Relaxed structures from a DFT study of the gas-phase oxidative addition Cu(hfac) + H2 → CuH2(hfac); hfac: hexafluoroacetylacetonate

They can include metastable forms and fragments. Learned potentials proposed many of the starting structures.

A free molecule (5 C, 1 Cu, 6 F, 1 H and 2 O atoms, singlet), relaxed in ωB97X-D3(BJ):
15
pbc="F F F"
Cu 0.844 -0.066 -2.678
O 0.184 1.476 -1.708
C -0.122 1.219 -0.513
C -0.057 0.006 0.2
H -0.381 0.032 1.237
C 0.384 -1.237 -0.293
O 0.81 -1.553 -1.436
C 0.359 -2.446 0.678
F -0.462 -3.395 0.199
F 1.588 -2.971 0.787
F -0.062 -2.126 1.913
C -0.65 2.468 0.239
F 0.278 3.437 0.221
F -1.753 2.933 -0.369
F -0.961 2.223 1.522

A free molecule (5 C, 1 Cu, 6 F, 3 H and 2 O atoms, triplet), relaxed in ωB97X-D3(BJ):
17
pbc="F F F"
Cu 1.565 -1.915 -0.147
H 2.906 -2.404 -0.678
H 0.558 -2.85 -1.222
O 0.248 -1.438 1.221
C -0.479 -0.419 1.128
C -0.449 0.568 0.13
H -1.15 1.396 0.189
C 0.473 0.543 -0.922
O 1.365 -0.313 -1.182
C 0.467 1.707 -1.943
F 1.641 2.351 -1.901
F 0.29 1.227 -3.181
F -0.505 2.599 -1.699
C -1.501 -0.285 2.282
F -0.855 -0.214 3.455
F -2.302 -1.359 2.305
F -2.271 0.807 2.165
